Relaxed point defects in ZnGa2TeSe3 (P1)

Each is one defect in a periodic cell, named by the atoms that it adds and removes. Nearby atoms may have rearranged, and its site needn't be the most stable one. Unless it was free, the lattice is the bulk crystal's, which may come from another functional.

Ga in place of one Se atom (Ga15Se20Te7Zn7, charge +3), relaxed in r2SCAN+rVV10:
49
Lattice="2.8652 8.5034 5.568 8.522 -2.7653 -5.6343 0.1426 5.5865 -11.0829" pbc="T T T"
Ga 8.637 5.626 -13.895
Se 7.238 4.18 -12.57
Se 10.126 7.036 -12.467
Ga 8.708 2.828 -11.176
Zn 5.79 5.546 -11.123
Ga 8.721 8.595 -11.058
Zn 11.457 11.219 -11.075
Te 7.353 1.246 -9.646
Se 4.352 4.293 -9.587
Te 7.095 7.214 -9.579
Se 10.05 9.942 -9.59
Te 1.829 6.825 -9.477
Ga 5.8 2.829 -8.296
Ga 3.61 10.632 -8.237
Ga 5.515 8.778 -8.11
Se 4.373 1.281 -7.061
Se 7.293 4.31 -7.081
Se 10.026 6.945 -7.111
Se 1.571 4.249 -7.015
Se 4.372 6.946 -6.954
Se 7.305 9.981 -6.976
Se 4.494 12.606 -6.879
Zn 2.944 2.722 -5.654
Zn 8.491 2.722 -5.683
Ga 5.843 0.006 -5.642
Ga 5.908 5.64 -5.592
Zn 8.644 8.377 -5.646
Zn 3.002 8.241 -5.42
Ga 6.023 11.274 -5.42
Se 1.418 1.41 -4.177
Te 10.267 4.018 -4.174
Se 7.091 1.457 -4.146
Te 4.531 4.05 -4.056
Se 7.247 7.046 -4.132
Se 1.391 7.065 -4.041
Te 4.601 9.699 -3.955
Ga 2.846 -0.047 -2.927
Ga 2.891 5.617 -2.845
Ga 8.705 5.681 -2.779
Ga 2.974 11.246 -2.653
Se 4.287 1.39 -1.582
Se 1.393 4.161 -1.56
Se 7.224 4.151 -1.621
Se 4.347 7.098 -1.573
Se 10.151 7.141 -1.506
Zn 6.087 5.94 -0.495
Ga 2.544 2.493 -0.426
Ga 3.051 8.493 -0.094
Te 7.376 6.847 1.5

Ga in place of one Se atom (Ga15Se20Te7Zn7, charge +5), loosely relaxed in r2SCAN+rVV10:
49
Lattice="2.8652 8.5034 5.568 8.522 -2.7653 -5.6343 0.1426 5.5865 -11.0829" pbc="T T T"
Ga 8.728 5.819 -13.979
Se 7.33 4.272 -12.458
Se 10.124 7.165 -12.546
Ga 8.574 8.409 -11.171
Ga 8.806 2.723 -11.057
Zn 5.681 5.631 -11.078
Se 10.18 9.76 -9.696
Te 7.3 1.285 -9.574
Se 4.339 4.323 -9.552
Te 7.434 6.841 -9.455
Te 1.712 6.852 -9.502
Ga 5.37 8.042 -8.596
Ga 9.126 11.54 -8.583
Ga 5.704 2.815 -8.206
Se 4.266 1.264 -7.048
Se 1.624 4.229 -6.955
Se 7.216 4.294 -7.044
Se 10.048 6.85 -7.049
Se 4.337 12.563 -6.989
Se 4.268 6.893 -6.878
Ga 5.871 0.128 -5.681
Zn 8.552 2.792 -5.64
Zn 2.943 2.676 -5.519
Ga 5.843 5.584 -5.546
Zn 2.847 8.37 -5.506
Zn 8.932 7.972 -5.275
Ga 5.507 11.717 -5.128
Se 1.374 1.413 -4.1
Se 7.013 1.538 -4.123
Se 7.071 7.092 -4.087
Te 4.476 4.067 -3.962
Te 10.132 4.082 -4.006
Se 1.403 7.067 -4.022
Te 4.568 9.663 -3.957
Ga 2.842 5.631 -2.688
Ga 8.496 5.654 -2.743
Ga 2.71 0.145 -2.57
Ga 3.053 11.147 -2.421
Se 4.31 1.521 -1.457
Se 1.373 4.118 -1.477
Se 7.057 4.111 -1.518
Se 9.986 7.139 -1.508
Se 4.373 7.062 -1.45
Ga 2.819 2.87 -0.052
Zn 5.53 5.364 -0.146
Ga 3.015 8.35 0.074
Te 7.042 7.071 1.372
Se 4.108 4.276 1.5
Zn 2.864 8.533 5.498

Ga in place of one Se atom (Ga15Se20Te7Zn7, charge -1), relaxed in r2SCAN+rVV10:
49
Lattice="2.8652 8.5034 5.568 8.522 -2.7653 -5.6343 0.1426 5.5865 -11.0829" pbc="T T T"
Ga 8.692 5.682 -13.868
Se 7.25 4.173 -12.622
Se 10.174 7.121 -12.549
Ga 8.702 2.851 -11.206
Zn 5.717 5.522 -11.204
Ga 8.731 8.456 -11.1
Zn 11.23 11.163 -11.098
Se 4.289 4.171 -9.759
Te 7.384 1.289 -9.61
Te 1.689 6.843 -9.586
Te 7.365 6.813 -9.629
Se 9.846 9.908 -9.515
Ga 5.771 2.903 -8.351
Ga 5.833 8.399 -8.266
Se 4.353 1.411 -7.07
Se 1.525 4.293 -7.092
Se 7.281 4.304 -6.998
Se 4.371 6.92 -7.004
Se 10.034 6.961 -7.048
Se 7.294 9.819 -6.994
Ga 4.288 12.831 -6.807
Zn 2.916 2.842 -5.699
Ga 5.747 11.223 -5.708
Ga 5.771 0.134 -5.593
Zn 8.658 2.815 -5.555
Ga 5.868 5.666 -5.566
Zn 8.65 8.375 -5.583
Zn 2.987 8.344 -5.514
Se 1.466 1.557 -4.248
Se 7.125 1.542 -4.119
Se 1.466 7.04 -4.086
Se 7.165 7.098 -4.098
Te 4.501 4.093 -4.021
Te 10.303 4.207 -3.953
Te 4.557 9.661 -3.915
Ga 2.683 0.023 -2.771
Ga 2.9 5.661 -2.705
Ga 8.597 5.749 -2.687
Ga 2.91 11.257 -2.71
Se 4.306 1.487 -1.531
Se 7.166 4.196 -1.475
Se 1.495 4.167 -1.408
Se 4.393 7.07 -1.413
Se 10.014 7.262 -1.444
Ga 2.97 2.816 -0.023
Zn 5.758 5.591 0.006
Ga 3.051 8.532 0.003
Se 4.277 4.256 1.469
Te 7.311 7.05 1.519

Ga in place of one Se atom (Ga15Se20Te7Zn7, charge -3), loosely relaxed in r2SCAN+rVV10:
49
Lattice="2.8652 8.5034 5.568 8.522 -2.7653 -5.6343 0.1426 5.5865 -11.0829" pbc="T T T"
Ga 8.683 5.651 -13.853
Se 7.224 4.157 -12.571
Se 10.144 7.135 -12.554
Ga 8.704 2.86 -11.168
Zn 5.742 5.577 -11.156
Ga 8.806 8.549 -11.064
Te 7.408 1.281 -9.566
Se 4.371 4.262 -9.643
Te 1.684 6.859 -9.608
Te 7.371 6.946 -9.605
Se 9.993 10.013 -9.576
Ga 5.796 2.919 -8.327
Ga 5.852 8.539 -8.201
Ga 3.85 12.101 -7.344
Se 4.382 1.402 -7.048
Se 1.544 4.285 -7.02
Se 7.291 4.334 -7.003
Se 4.393 6.994 -6.976
Se 10.043 7.016 -7.047
Se 7.293 9.922 -6.912
Ga 5.656 11.635 -5.77
Zn 3.109 13.744 -5.706
Ga 5.782 0.026 -5.606
Zn 2.884 2.75 -5.636
Zn 8.58 2.757 -5.631
Ga 5.871 5.69 -5.563
Zn 8.644 8.436 -5.591
Zn 3.035 8.439 -5.482
Se 1.484 1.449 -4.172
Se 7.111 1.487 -4.151
Te 10.136 4.207 -4.109
Se 1.5 7.069 -4.079
Se 7.146 7.138 -4.093
Te 4.498 4.101 -4.024
Te 4.602 9.787 -3.932
Ga 2.905 5.669 -2.687
Ga 8.573 5.759 -2.699
Ga 2.921 11.297 -2.719
Ga 2.485 -0.253 -2.421
Se 4.29 1.414 -1.557
Se 7.169 4.203 -1.452
Se 10.057 7.179 -1.463
Se 1.525 4.14 -1.415
Se 4.393 7.089 -1.413
Ga 3.05 2.776 -0.028
Zn 5.758 5.619 0.046
Ga 3.049 8.562 0.001
Se 4.23 4.29 1.478
Te 7.292 7.049 1.544

Ga in place of one Se atom (Ga15Se20Te7Zn7, charge +2, atomic moments summing to 0.6 μB), relaxed in r2SCAN+rVV10:
49
Lattice="2.8652 8.5034 5.568 8.522 -2.7653 -5.6343 0.1426 5.5865 -11.0829" pbc="T T T"
Ga 8.604 5.562 -13.922
Se 7.19 4.171 -12.553
Se 10.168 6.99 -12.608
Ga 8.695 2.841 -11.182
Zn 5.756 5.591 -11.124
Ga 8.79 8.548 -11.128
Se 10.091 9.936 -9.678
Te 7.372 1.272 -9.597
Se 4.314 4.293 -9.606
Te 7.235 7.132 -9.594
Te 1.761 6.79 -9.515
Ga 3.575 10.215 -8.784
Ga 5.744 2.837 -8.302
Ga 5.706 8.701 -8.085
Se 7.236 4.316 -7.086
Se 10.046 6.971 -7.081
Se 4.347 1.28 -7.05
Se 1.568 4.237 -6.996
Se 4.414 6.94 -6.984
Se 4.468 12.501 -7.015
Se 7.389 9.994 -6.935
Zn 8.485 2.725 -5.737
Ga 5.838 0.016 -5.629
Zn 2.925 2.704 -5.616
Ga 5.88 5.628 -5.567
Zn 8.677 8.373 -5.587
Zn 3.021 13.948 -5.565
Zn 3.007 8.26 -5.49
Ga 5.972 11.298 -5.478
Se 7.092 1.468 -4.155
Te 10.208 4.045 -4.196
Se 1.41 1.425 -4.132
Se 1.41 7.085 -4.079
Se 7.218 7.054 -4.122
Te 4.501 4.056 -4.021
Te 4.589 9.696 -3.981
Ga 2.837 0.051 -2.757
Ga 2.82 5.605 -2.798
Ga 8.655 5.674 -2.767
Ga 2.974 11.259 -2.673
Se 7.186 4.155 -1.572
Se 1.376 4.107 -1.542
Se 4.318 7.078 -1.538
Se 10.11 7.133 -1.516
Se 4.245 1.517 -1.413
Zn 6.05 5.937 -0.404
Ga 2.798 2.957 0.031
Ga 3.05 8.5 -0.049
Te 7.345 6.936 1.551

Ga in place of one Se atom (Ga15Se20Te7Zn7, charge +4, atomic moments summing to 0.6 μB), loosely relaxed in r2SCAN+rVV10:
49
Lattice="2.8652 8.5034 5.568 8.522 -2.7653 -5.6343 0.1426 5.5865 -11.0829" pbc="T T T"
Ga 8.656 5.738 -13.958
Se 10.1 7.123 -12.586
Se 7.275 4.223 -12.498
Ga 8.651 8.445 -11.174
Ga 8.772 2.799 -11.106
Zn 5.734 5.611 -11.107
Se 10.143 9.823 -9.701
Te 7.312 1.313 -9.592
Se 4.364 4.335 -9.546
Te 1.716 6.855 -9.508
Te 7.455 6.866 -9.491
Ga 5.417 8.09 -8.62
Ga 5.703 2.804 -8.191
Ga 8.673 11.043 -8.074
Se 10.063 6.876 -7.08
Se 4.28 1.254 -7.005
Se 1.592 4.228 -6.961
Se 7.231 4.282 -7.04
Se 4.338 12.574 -6.983
Se 4.308 6.929 -6.907
Ga 5.866 0.073 -5.623
Zn 8.56 2.78 -5.619
Ga 5.851 5.594 -5.561
Zn 2.923 2.693 -5.523
Zn 2.883 8.399 -5.522
Zn 8.934 8.031 -5.334
Ga 5.545 11.73 -5.149
Se 1.374 1.424 -4.094
Se 7.018 1.533 -4.119
Se 7.099 7.103 -4.12
Te 4.48 4.081 -3.971
Te 10.147 4.106 -4.02
Se 1.431 7.086 -4.049
Te 4.61 9.677 -3.968
Ga 2.854 5.653 -2.702
Ga 8.516 5.674 -2.744
Ga 2.741 0.104 -2.627
Ga 3.021 11.191 -2.531
Se 4.3 1.504 -1.456
Se 1.388 4.137 -1.486
Se 7.083 4.14 -1.508
Se 4.383 7.086 -1.473
Se 10.005 7.16 -1.515
Ga 2.822 2.863 -0.06
Zn 5.581 5.451 -0.124
Zn 11.359 5.771 -0.107
Ga 3.025 8.383 0.05
Te 7.102 7.023 1.426
Se 4.119 4.292 1.466

Ga in place of one Se atom (Ga15Se20Te7Zn7, charge -2, atomic moments summing to 0.5 μB), loosely relaxed in r2SCAN+rVV10:
49
Lattice="2.8652 8.5034 5.568 8.522 -2.7653 -5.6343 0.1426 5.5865 -11.0829" pbc="T T T"
Ga 8.714 5.686 -13.855
Se 7.253 4.168 -12.613
Se 10.178 7.15 -12.54
Ga 8.704 2.848 -11.201
Zn 5.705 5.53 -11.215
Ga 8.759 8.484 -11.076
Zn 11.334 11.117 -11.15
Se 4.288 4.177 -9.773
Te 7.388 1.296 -9.596
Te 1.683 6.848 -9.593
Te 7.351 6.841 -9.633
Se 9.886 9.942 -9.512
Ga 5.768 2.941 -8.359
Ga 5.836 8.433 -8.251
Se 4.367 1.414 -7.068
Se 1.535 4.288 -7.076
Se 7.29 4.327 -7.002
Se 4.374 6.942 -6.989
Se 10.042 6.967 -7.047
Se 7.297 9.826 -6.965
Ga 4.099 12.598 -7.022
Ga 5.689 11.299 -5.765
Zn 2.908 2.806 -5.687
Ga 5.785 0.117 -5.597
Zn 8.637 2.836 -5.57
Ga 5.875 5.675 -5.566
Zn 8.657 8.378 -5.574
Zn 2.988 8.376 -5.502
Se 1.479 1.522 -4.223
Se 7.136 1.53 -4.128
Se 1.477 7.04 -4.08
Se 7.163 7.104 -4.085
Te 4.498 4.1 -4.028
Te 10.269 4.183 -3.986
Te 4.567 9.684 -3.917
Ga 2.636 -0.039 -2.651
Ga 2.901 5.658 -2.689
Ga 8.607 5.742 -2.687
Ga 2.917 11.262 -2.712
Se 4.328 1.503 -1.553
Se 7.174 4.203 -1.456
Se 1.498 4.166 -1.399
Se 4.396 7.074 -1.403
Se 10.032 7.242 -1.447
Ga 2.993 2.801 -0.025
Zn 5.757 5.599 0.034
Ga 3.049 8.533 0.016
Se 4.257 4.265 1.484
Te 7.306 7.065 1.525

Ga in place of one Te atom (Ga15Se21Te6Zn7, charge +1), relaxed in r2SCAN+rVV10:
49
Lattice="2.8652 8.5034 5.568 8.522 -2.7653 -5.6343 0.1426 5.5865 -11.0829" pbc="T T T"
Ga 8.784 5.41 -13.68
Se 7.164 4.069 -12.496
Se 10.079 7.152 -12.488
Ga 8.664 2.823 -11.094
Zn 5.801 5.569 -11.132
Ga 8.646 8.521 -11.104
Se 9.992 9.992 -9.653
Se 4.285 4.327 -9.623
Te 7.328 1.23 -9.547
Te 7.348 6.946 -9.503
Ga 2.337 7.107 -8.949
Ga 5.724 2.846 -8.296
Ga 5.784 8.626 -8.282
Se 4.222 7.14 -7.052
Se 10.039 7.058 -7.052
Se 4.353 1.306 -7.016
Se 7.224 4.247 -7.013
Se 1.546 4.358 -7.04
Se 7.283 9.986 -6.963
Se 4.51 12.686 -6.961
Zn 2.882 2.743 -5.656
Ga 5.831 0.02 -5.562
Zn 8.606 2.666 -5.605
Ga 5.767 5.596 -5.638
Zn 8.599 8.421 -5.588
Ga 5.897 11.342 -5.501
Zn 2.832 8.442 -5.391
Se 7.025 7.117 -4.211
Se 7.274 1.275 -4.089
Se 1.405 1.474 -4.145
Te 10.121 4.167 -4.07
Te 4.457 4.063 -4.043
Se 1.42 7.009 -3.977
Te 4.55 9.776 -3.937
Ga 2.891 0.124 -2.782
Ga 8.452 5.712 -2.823
Ga 2.928 11.345 -2.671
Ga 2.848 5.568 -2.626
Se 9.994 7.15 -1.557
Se 4.455 1.5 -1.549
Se 7.068 4.207 -1.5
Se 4.325 7.123 -1.478
Se 1.533 3.976 -1.332
Zn 11.051 5.333 -0.399
Zn 5.693 5.666 -0.07
Ga 2.975 8.498 0.003
Ga 3.109 2.658 0.096
Se 4.222 4.397 1.439
Te 7.297 6.968 1.527

Ga in place of one Te atom (Ga15Se21Te6Zn7, charge +3), relaxed in r2SCAN+rVV10:
49
Lattice="2.8652 8.5034 5.568 8.522 -2.7653 -5.6343 0.1426 5.5865 -11.0829" pbc="T T T"
Ga 8.332 5.973 -13.549
Se 7.216 4.115 -12.633
Se 10.118 7.176 -12.589
Ga 8.708 2.886 -11.131
Zn 5.845 5.553 -11.111
Ga 8.691 8.566 -11.098
Se 4.35 4.213 -9.696
Te 7.333 1.287 -9.626
Se 10.01 10.002 -9.626
Te 7.414 6.914 -9.548
Ga 2.514 6.073 -8.916
Ga 5.788 8.49 -8.294
Ga 5.775 2.814 -8.219
Se 4.305 1.292 -7.06
Se 7.25 4.32 -7.055
Se 10.029 7.037 -7.065
Se 1.561 4.285 -7.017
Se 4.316 6.998 -7.01
Se 7.259 9.927 -7.022
Se 4.443 12.64 -6.958
Ga 5.738 -0.009 -5.602
Zn 2.944 2.712 -5.603
Zn 8.641 2.836 -5.649
Ga 5.845 5.623 -5.583
Zn 8.59 8.404 -5.608
Ga 5.863 11.258 -5.572
Zn 2.878 8.394 -5.516
Se 7.108 1.483 -4.231
Se 7.072 7.145 -4.154
Se 1.387 1.5 -4.138
Te 10.161 4.187 -4.054
Te 4.479 4.093 -4.018
Se 1.42 7.104 -4.043
Te 4.534 9.724 -3.987
Ga 2.779 0.076 -2.801
Ga 8.505 5.745 -2.794
Ga 2.888 5.691 -2.737
Ga 2.918 11.287 -2.706
Se 4.336 1.422 -1.465
Se 1.457 4.105 -1.475
Se 7.105 4.226 -1.482
Se 4.354 7.137 -1.457
Se 10.028 7.203 -1.519
Ga 3.242 3.12 -0.275
Zn 11.098 5.416 -0.318
Zn 5.689 5.659 -0.046
Ga 2.977 8.517 -0.005
Se 4.164 4.341 1.501
Te 7.278 6.96 1.57

Ga in place of one Te atom (Ga15Se21Te6Zn7, charge +5), loosely relaxed in r2SCAN+rVV10:
49
Lattice="2.8652 8.5034 5.568 8.522 -2.7653 -5.6343 0.1426 5.5865 -11.0829" pbc="T T T"
Ga 8.254 6.05 -13.563
Se 7.163 4.159 -12.647
Se 10.089 7.212 -12.635
Ga 8.619 3.027 -11.078
Zn 5.849 5.679 -11.143
Ga 8.664 8.604 -11.134
Se 4.417 4.126 -9.752
Te 7.352 1.269 -9.665
Se 9.906 4.403 -9.639
Se 9.978 10.041 -9.647
Te 7.431 6.935 -9.548
Ga 5.815 8.584 -8.447
Ga 5.86 2.726 -8.15
Ga 3.274 5.279 -8.036
Se 4.294 1.272 -7.07
Se 7.275 4.336 -7.079
Se 10.017 7.068 -7.069
Se 7.223 9.956 -7.04
Se 4.39 12.635 -7.024
Se 1.474 4.224 -6.935
Se 4.361 7.073 -6.938
Zn 8.665 2.835 -5.659
Ga 5.718 11.224 -5.652
Ga 5.737 -0.041 -5.607
Zn 8.552 8.429 -5.642
Zn 2.987 2.612 -5.519
Ga 5.948 5.578 -5.508
Zn 2.75 8.488 -5.48
Se 7.074 1.517 -4.285
Se 1.352 1.499 -4.124
Te 10.154 4.213 -4.073
Se 7.071 7.184 -4.144
Te 4.466 4.115 -4.02
Te 4.542 9.684 -3.979
Ga 2.764 0.061 -2.834
Ga 8.502 5.762 -2.8
Ga 2.835 11.232 -2.84
Ga 2.879 5.739 -2.743
Se 10.03 7.227 -1.559
Se 4.304 1.426 -1.501
Se 1.441 4.138 -1.54
Se 7.073 4.245 -1.513
Se 4.361 7.177 -1.486
Ga 3.276 3.21 -0.392
Zn 11.015 5.38 -0.411
Zn 5.689 5.7 -0.069
Ga 2.974 8.523 -0.027
Se 4.111 4.386 1.454
Te 7.281 6.949 1.57

Ga in place of one Te atom (Ga15Se21Te6Zn7, charge -1), relaxed in r2SCAN+rVV10:
49
Lattice="2.8652 8.5034 5.568 8.522 -2.7653 -5.6343 0.1426 5.5865 -11.0829" pbc="T T T"
Ga 8.833 5.506 -13.795
Se 7.191 4.165 -12.517
Se 10.131 7.166 -12.538
Ga 8.653 2.865 -11.133
Zn 5.761 5.575 -11.14
Ga 8.726 8.477 -11.099
Ga 1.477 6.954 -9.787
Se 4.246 4.306 -9.653
Se 9.995 9.935 -9.663
Te 7.334 1.271 -9.549
Te 7.361 6.912 -9.546
Ga 5.689 2.869 -8.31
Ga 5.79 8.538 -8.271
Se 4.431 12.543 -7.063
Se 4.344 1.322 -7.011
Se 1.53 4.312 -7.009
Se 7.197 4.287 -7.038
Se 4.31 7.033 -7.038
Se 10.058 7.034 -7.027
Se 7.297 9.948 -6.989
Ga 5.859 0.037 -5.588
Zn 8.569 2.736 -5.65
Zn 2.887 2.759 -5.613
Ga 5.794 5.686 -5.627
Zn 8.615 8.43 -5.581
Ga 5.886 11.331 -5.572
Zn 2.923 8.414 -5.516
Zn 3.09 13.892 -5.463
Se 7.108 7.107 -4.152
Se 1.435 1.445 -4.109
Se 7.195 1.4 -4.129
Te 10.142 4.151 -4.08
Se 1.461 7.066 -4.058
Te 4.491 4.104 -4.035
Te 4.561 9.762 -3.969
Ga 8.536 5.707 -2.751
Ga 2.868 0.046 -2.708
Ga 2.883 5.657 -2.688
Ga 2.921 11.327 -2.686
Se 4.374 1.506 -1.509
Se 7.128 4.176 -1.487
Se 4.383 7.13 -1.451
Se 10.047 7.092 -1.47
Se 1.538 4.134 -1.412
Zn 5.745 5.615 -0.048
Ga 3.006 8.49 0.022
Ga 2.952 2.725 0.126
Se 4.279 4.335 1.419
Te 7.322 6.99 1.521

Ga in place of one Te atom (Ga15Se21Te6Zn7, charge -3), relaxed in r2SCAN+rVV10:
49
Lattice="2.8652 8.5034 5.568 8.522 -2.7653 -5.6343 0.1426 5.5865 -11.0829" pbc="T T T"
Ga 8.779 5.634 -13.949
Se 7.217 4.167 -12.579
Se 10.021 7.252 -12.528
Ga 8.658 2.84 -11.195
Zn 5.766 5.519 -11.168
Ga 8.682 8.525 -11.024
Zn 0.501 5.412 -10.702
Se 4.308 4.151 -9.685
Te 7.344 1.234 -9.637
Se 10.054 9.909 -9.585
Te 7.297 6.897 -9.527
Ga 1.808 6.967 -9.456
Ga 5.512 8.406 -8.363
Ga 5.787 2.816 -8.265
Se 3.656 6.971 -7.639
Se 4.358 1.301 -6.987
Se 1.525 4.151 -6.98
Se 7.185 4.283 -7.024
Se 10.036 6.93 -7.013
Se 7.135 9.724 -7.029
Se 4.449 12.567 -6.971
Se 7.423 -1.374 -6.778
Ga 5.713 6.172 -5.797
Zn 2.834 8.344 -5.751
Zn 8.522 2.82 -5.632
Zn 8.573 8.328 -5.552
Ga 5.897 11.224 -5.593
Ga 5.897 0.063 -5.546
Zn 2.991 2.766 -5.512
Se 1.472 1.412 -4.082
Se 7.078 1.547 -4.086
Te 4.552 4.247 -4.08
Se 1.459 7.063 -4.146
Te 4.501 9.623 -4.087
Te 10.19 4.143 -4.027
Se 7.316 7.1 -3.909
Ga 2.889 0.019 -2.677
Ga 2.886 5.656 -2.739
Ga 2.917 11.184 -2.681
Ga 8.781 5.814 -2.589
Se 4.356 1.497 -1.483
Se 7.223 4.275 -1.463
Se 4.373 7.163 -1.479
Se 1.473 4.216 -1.438
Zn 5.763 5.672 -0.106
Ga 2.837 2.796 0.08
Ga 3.024 8.458 0.055
Se 4.272 4.403 1.303
Te 7.334 6.972 1.53

Ga in place of one Te atom (Ga15Se21Te6Zn7, charge +2, atomic moments summing to 0.6 μB), relaxed in r2SCAN+rVV10:
49
Lattice="2.8652 8.5034 5.568 8.522 -2.7653 -5.6343 0.1426 5.5865 -11.0829" pbc="T T T"
Ga 8.754 5.505 -13.711
Se 7.197 4.08 -12.548
Se 10.134 7.127 -12.53
Ga 8.671 2.85 -11.093
Zn 5.818 5.571 -11.147
Ga 8.661 8.5 -11.132
Se 4.261 4.352 -9.655
Se 9.98 9.984 -9.674
Te 7.301 1.277 -9.558
Te 7.37 6.927 -9.525
Ga 2.456 6.745 -8.829
Ga 5.702 2.876 -8.267
Ga 5.82 8.588 -8.268
Se 1.561 4.407 -7.066
Se 10.054 7.081 -7.056
Se 4.327 1.314 -7.031
Se 7.23 4.279 -7.026
Se 4.295 7.112 -6.981
Se 7.286 9.992 -6.959
Se 4.468 12.679 -6.986
Zn 2.893 2.761 -5.656
Ga 5.795 0.011 -5.583
Zn 8.592 2.725 -5.623
Ga 5.808 5.586 -5.589
Zn 8.598 8.414 -5.586
Ga 5.855 11.339 -5.528
Zn 2.859 8.434 -5.379
Se 1.388 1.501 -4.162
Se 7.036 7.128 -4.182
Se 7.257 1.291 -4.125
Te 10.117 4.179 -4.073
Te 4.47 4.042 -4.023
Se 1.442 7.009 -3.971
Te 4.565 9.776 -3.922
Ga 2.841 0.127 -2.797
Ga 8.453 5.715 -2.805
Ga 2.932 11.36 -2.695
Ga 2.875 5.565 -2.623
Se 9.993 7.173 -1.564
Se 4.383 1.491 -1.494
Se 7.064 4.191 -1.497
Se 4.339 7.111 -1.462
Se 1.486 3.985 -1.34
Zn 11.03 5.35 -0.409
Zn 5.684 5.638 -0.051
Ga 2.974 8.502 -0.005
Ga 3.073 2.759 0.071
Se 4.194 4.353 1.495
Te 7.28 6.975 1.542

Ga in place of one Te atom (Ga15Se21Te6Zn7, charge +4, atomic moments summing to 0.6 μB), relaxed in r2SCAN+rVV10:
49
Lattice="2.8652 8.5034 5.568 8.522 -2.7653 -5.6343 0.1426 5.5865 -11.0829" pbc="T T T"
Ga 8.3 6.014 -13.551
Se 7.199 4.13 -12.654
Se 10.111 7.193 -12.607
Ga 8.661 2.949 -11.108
Zn 5.856 5.609 -11.147
Ga 8.682 8.586 -11.116
Se 4.401 4.158 -9.738
Te 7.323 1.29 -9.637
Te 7.417 6.924 -9.556
Se 9.994 10.021 -9.632
Ga 2.857 5.711 -8.506
Ga 5.801 8.539 -8.365
Ga 5.799 2.785 -8.167
Se 4.3 1.275 -7.056
Se 7.264 4.331 -7.063
Se 10.019 7.048 -7.068
Se 1.514 4.24 -6.957
Se 4.349 7.045 -6.965
Se 7.247 9.941 -7.032
Se 4.425 12.634 -6.985
Zn 8.651 2.836 -5.652
Ga 5.74 -0.03 -5.596
Zn 2.973 2.664 -5.559
Zn 8.572 8.413 -5.623
Ga 5.799 11.236 -5.607
Ga 5.89 5.599 -5.549
Zn 2.825 8.44 -5.493
Se 7.094 1.499 -4.254
Se 1.361 1.509 -4.136
Te 10.156 4.198 -4.065
Se 7.068 7.162 -4.148
Te 4.475 4.106 -4.012
Se 1.397 7.139 -4.031
Te 4.54 9.705 -3.974
Ga 2.76 0.064 -2.83
Ga 8.503 5.752 -2.797
Ga 2.88 11.263 -2.763
Ga 2.882 5.727 -2.747
Se 4.309 1.413 -1.487
Se 1.453 4.132 -1.513
Se 7.088 4.232 -1.499
Se 4.358 7.158 -1.472
Se 10.03 7.206 -1.531
Ga 3.273 3.18 -0.353
Zn 11.061 5.389 -0.36
Zn 5.689 5.674 -0.06
Ga 2.973 8.519 -0.017
Se 4.134 4.362 1.476
Te 7.277 6.947 1.572

Ga in place of one Te atom (Ga15Se21Te6Zn7, charge -2, atomic moments summing to 0.5 μB), loosely relaxed in r2SCAN+rVV10:
49
Lattice="2.8652 8.5034 5.568 8.522 -2.7653 -5.6343 0.1426 5.5865 -11.0829" pbc="T T T"
Ga 8.861 5.476 -13.92
Se 10.093 7.182 -12.564
Se 7.191 4.165 -12.541
Ga 8.648 2.872 -11.161
Zn 5.753 5.564 -11.16
Ga 8.732 8.5 -11.107
Zn 0.32 5.462 -10.932
Se 10.006 9.945 -9.656
Te 7.35 1.262 -9.573
Se 4.242 4.293 -9.647
Te 7.348 6.925 -9.563
Ga 1.758 6.727 -9.521
Ga 5.703 2.856 -8.324
Ga 5.744 8.538 -8.3
Se 4.255 6.997 -7.11
Se 4.418 12.56 -7.053
Se 4.346 1.319 -7.008
Se 1.525 4.271 -7
Se 7.185 4.295 -7.042
Se 10.046 7.018 -7.036
Se 7.265 9.924 -6.99
Ga 5.882 0.063 -5.57
Zn 2.891 2.747 -5.598
Zn 8.545 2.755 -5.646
Ga 5.782 5.733 -5.638
Zn 2.909 8.425 -5.585
Zn 8.613 8.426 -5.583
Ga 5.871 11.337 -5.58
Se 1.434 1.432 -4.099
Se 7.157 1.457 -4.105
Te 10.135 4.164 -4.079
Se 1.461 7.084 -4.102
Se 7.127 7.127 -4.13
Te 4.485 4.13 -4.041
Te 4.543 9.744 -3.996
Ga 2.872 0.038 -2.699
Ga 2.842 5.657 -2.694
Ga 8.574 5.754 -2.725
Ga 2.91 11.308 -2.696
Se 4.355 1.509 -1.508
Se 7.142 4.21 -1.494
Se 4.363 7.137 -1.468
Se 1.522 4.148 -1.387
Se 10.094 7.101 -1.405
Zn 5.732 5.63 -0.066
Ga 3.002 8.488 0.023
Ga 2.875 2.662 0.184
Se 4.266 4.351 1.383
Te 7.319 6.994 1.505

Ga in place of one Zn atom (Ga15Se21Te7Zn6, charge +1), loosely relaxed in r2SCAN+rVV10:
49
Lattice="2.8652 8.5034 5.568 8.522 -2.7653 -5.6343 0.1426 5.5865 -11.0829" pbc="T T T"
Ga 8.607 5.668 -13.826
Se 7.219 4.121 -12.585
Se 10.136 7.109 -12.611
Ga 8.731 8.473 -11.176
Ga 8.703 2.845 -11.145
Zn 5.806 5.532 -11.133
Se 10.061 9.941 -9.702
Te 7.334 1.277 -9.585
Se 4.318 4.259 -9.642
Te 7.405 6.927 -9.575
Te 1.727 6.855 -9.523
Ga 5.739 2.848 -8.273
Ga 5.788 8.487 -8.261
Se 10.035 7.031 -7.056
Se 4.32 1.309 -7.027
Se 1.578 4.268 -6.982
Se 7.23 4.311 -7.036
Se 4.371 6.969 -7.001
Se 7.269 9.953 -7.005
Se 4.403 12.614 -6.959
Ga 5.772 0.054 -5.563
Zn 2.9 2.731 -5.576
Zn 8.567 2.785 -5.643
Ga 5.843 5.666 -5.572
Zn 8.609 8.428 -5.595
Zn 2.936 8.356 -5.547
Ga 5.908 11.299 -5.51
Ga 3.001 14.013 -5.518
Se 1.403 1.448 -4.1
Se 7.091 1.49 -4.141
Te 10.167 4.145 -4.072
Se 1.456 7.069 -4.064
Se 7.132 7.125 -4.116
Te 4.489 4.095 -4.008
Te 4.542 9.723 -3.981
Ga 8.536 5.683 -2.779
Ga 2.833 0.063 -2.745
Ga 2.884 5.663 -2.705
Ga 2.976 11.296 -2.643
Se 4.332 1.472 -1.463
Se 1.461 4.132 -1.451
Se 7.121 4.196 -1.489
Se 10.048 7.151 -1.474
Se 4.37 7.12 -1.448
Ga 2.953 2.868 -0.041
Zn 5.69 5.602 -0.04
Ga 2.99 8.498 0.002
Se 4.216 4.295 1.449
Te 7.29 6.956 1.547
